Relaxed crystal structures

Ti3RuH8 (Pm-3m), relaxed in r2SCAN:
{"group": "Pm-3m", "cell": {"a": 4.37}, "sites": [["Ti", "3c", 0, 0.5, 0.5], ["Ru", "1a", 0, 0, 0], ["H", "8g", 0.2454, 0.2454, 0.2454]]}

TiFeH2 (Cmmm), relaxed in r2SCAN:
{"group": "Cmmm", "cell": {"a": 6.993, "b": 6.179, "c": 2.84}, "sites": [["Ti", "4h", 0.2244, 0, 0.5], ["Fe", "4i", 0, 0.2851, 0], ["H", "4e", 0.25, 0.25, 0], ["H", "2c", 0.5, 0, 0.5], ["H", "2a", 0, 0, 0]]}

TiFeH2 (Cmmm), no spin, relaxed in r2SCAN:
{"group": "Cmmm", "cell": {"a": 6.907, "b": 6.104, "c": 2.772}, "sites": [["Ti", "4h", 0.2187, 0, 0.5], ["Fe", "4i", 0, 0.2939, 0], ["H", "4e", 0.25, 0.25, 0], ["H", "2c", 0.5, 0, 0.5], ["H", "2a", 0, 0, 0]]}

TiCr2H6 (Immm), relaxed in r2SCAN:
{"group": "Immm", "cell": {"a": 3.118, "b": 9.026, "c": 4.325}, "sites": [["Ti", "2a", 0, 0, 0], ["Cr", "4g", 0, 0.3331, 0], ["H", "4j", 0.5, 0, 0.2536], ["H", "8l", 0, 0.172, 0.2607]]}

TiCr2H6 (Immm), no spin, relaxed in r2SCAN:
{"group": "Immm", "cell": {"a": 2.946, "b": 8.894, "c": 4.16}, "sites": [["Ti", "2a", 0, 0, 0], ["Cr", "4g", 0, 0.3301, 0], ["H", "4j", 0.5, 0, 0.2741], ["H", "8l", 0, 0.1727, 0.2588]]}

TiMo2H6 (Immm), relaxed in r2SCAN:
{"group": "Immm", "cell": {"a": 3.103, "b": 9.378, "c": 4.375}, "sites": [["Ti", "2a", 0, 0, 0], ["Mo", "4g", 0, 0.3318, 0], ["H", "4j", 0.5, 0, 0.2541], ["H", "8l", 0, 0.1663, 0.2481]]}

TiBH (R-3m), relaxed in r2SCAN:
{"group": "R-3m", "cell": {"a": 3.031, "c": 17.66}, "sites": [["Ti", "6c", 0, 0, 0.0899], ["B", "6c", 0, 0, 0.3357], ["H", "6c", 0, 0, 0.1974]]}

Ti2RuH2 (I4/mmm), relaxed in r2SCAN:
{"group": "I4/mmm", "cell": {"a": 3.012, "c": 11.162}, "sites": [["Ru", "2a", 0, 0, 0], ["Ti", "4e", 0, 0, 0.3586], ["H", "4d", 0, 0.5, 0.25]]}

TiV2H6 (Immm), relaxed in r2SCAN:
{"group": "Immm", "cell": {"a": 3.07, "b": 9.308, "c": 4.24}, "sites": [["Ti", "2a", 0, 0, 0], ["V", "4g", 0, 0.3318, 0], ["H", "4j", 0.5, 0, 0.2616], ["H", "8l", 0, 0.1692, 0.2531]]}

Ti2B2H3 (R-3m), relaxed in r2SCAN:
{"group": "R-3m", "cell": {"a": 3.065, "c": 17.417}, "sites": [["Ti", "6c", 0, 0, 0.0917], ["B", "6c", 0, 0, 0.3352], ["H", "6c", 0, 0, 0.2008], ["H", "3b", 0, 0, 0.5]]}

TiFeH (Pmma), no spin, relaxed in r2SCAN:
{"group": "Pmma", "cell": {"a": 4.224, "b": 2.887, "c": 4.547}, "sites": [["Ti", "2e", 0.25, 0, 0.253], ["Fe", "2f", 0.25, 0.5, 0.6968], ["H", "2b", 0, 0.5, 0]]}
